Relaxed point defects in Ta3Ga2N (P4132)

Each is one defect in a periodic cell, named by the atoms that it adds and removes. Nearby atoms may have rearranged, and its site needn't be the most stable one. Unless it was free, the lattice is the bulk crystal's, which may come from another functional.

One interstitial F atom (FGa32N16Ta48), relaxed in PBEsol with the lattice free:
97
Lattice="-6.9697 -6.9533 -6.9874 -6.9449 -6.9611 6.9705 -6.9583 6.9667 6.9627" pbc="T T T"
Ga -6.506 -6.453 -6.46
Ta -8.403 -7.281 -4.366
Ta -6.086 -5.542 -3.821
Ta -9.573 -4.916 -3.168
N -7.817 -6.097 -2.639
Ta -4.905 -3.173 -2.629
Ga -9.156 -2.243 -2.218
Ta -7.258 -4.365 -1.444
Ga -11.69 -5.752 -1.24
Ta -9.003 -6.673 -0.898
N -6.081 -2.625 -0.884
Ga -9.912 -3.997 -0.436
Ta -11.308 -8.394 -0.336
Ta -11.321 -1.412 -0.314
Ta -4.358 -1.423 -0.309
Ta -7.808 -2.065 0.314
Ga -6.518 -6.402 0.363
Ga -13.456 -6.483 0.469
Ga -6.446 0.439 0.468
Ta -12.478 -3.8 0.832
Ta -12.502 -10.744 0.866
N -9.565 -7.836 0.851
Ta -5.532 -3.795 0.873
N -9.564 -0.894 0.856
N -2.639 -0.857 0.891
Ga -8.224 -4.737 1.291
Ta -10.758 -6.119 1.443
Ta -10.77 0.84 1.415
Ta -3.794 0.92 1.452
Ta -10.164 -9.548 2.044
Ta -10.126 -2.614 2.055
Ta -3.167 -2.626 2.053
Ga -12.668 -8.217 2.206
Ga -12.678 -1.274 2.2
Ga -5.7 -1.274 2.233
Ta -15.357 -7.282 2.594
Ta -8.405 -7.252 2.603
N -11.319 -4.359 2.595
Ta -8.386 -0.34 2.605
N -11.305 2.607 2.581
Ga -14.394 -9.968 2.993
Ga -14.409 -3.017 2.965
Ga -7.437 -3.008 3.022
Ta -6.101 -5.558 3.153
Ta -13.058 -5.548 3.153
Ta -6.082 1.417 3.183
Ta -16.536 -4.912 3.774
Ta -9.59 -4.902 3.812
Ta -9.578 2.039 3.78
Ga -10.919 -0.496 3.933
Ga -10.923 -7.445 3.973
Ga -3.952 -0.495 3.961
N -14.788 -6.105 4.338
Ta -11.87 -3.174 4.332
Ta -4.906 -3.18 4.347
N -7.847 0.84 4.339
N -7.874 -6.059 4.357
Ta -4.754 3.635 4.615
Ga -16.139 -2.221 4.71
Ga -9.176 -2.231 4.75
Ta -13.593 -7.846 4.894
Ta -13.61 -0.888 4.866
Ta -6.647 -0.879 4.92
Ta -14.245 -4.337 5.486
Ta -7.253 -4.374 5.56
Ta -7.272 2.527 5.567
Ga -18.656 -5.695 5.687
Ga -11.712 -5.683 5.691
Ga -11.666 1.267 5.668
Ta -15.973 -6.681 6.062
Ta -9.045 -6.627 6.13
N -13.052 -2.602 6.067
N -6.088 -2.617 6.104
Ta -9.016 0.296 6.101
N -6.139 4.352 6.107
Ga -16.951 -3.943 6.446
Ga -9.964 -3.955 6.504
Ga -9.95 3.023 6.466
Ta -11.295 -1.434 6.601
Ta -14.791 -2.055 7.254
Ta -7.828 -2.063 7.297
Ta -7.846 4.906 7.272
Ta -12.511 -3.802 7.791
N -9.577 -0.892 7.845
Ga -15.222 -4.901 8.052
Ga -8.226 2.205 8.226
Ga -8.232 -4.733 8.251
Ta -10.756 0.87 8.384
Ga -12.666 -1.1 8.911
Ta -10.149 -2.629 9.021
N -11.389 -4.265 9.649
N -11.312 2.593 9.579
Ga -14.636 -3.264 9.706
F -13.182 -2.231 10.647
Ga -10.912 -0.526 10.921
Ga -16.088 -2.196 11.673
Ta -13.62 -0.689 12.004
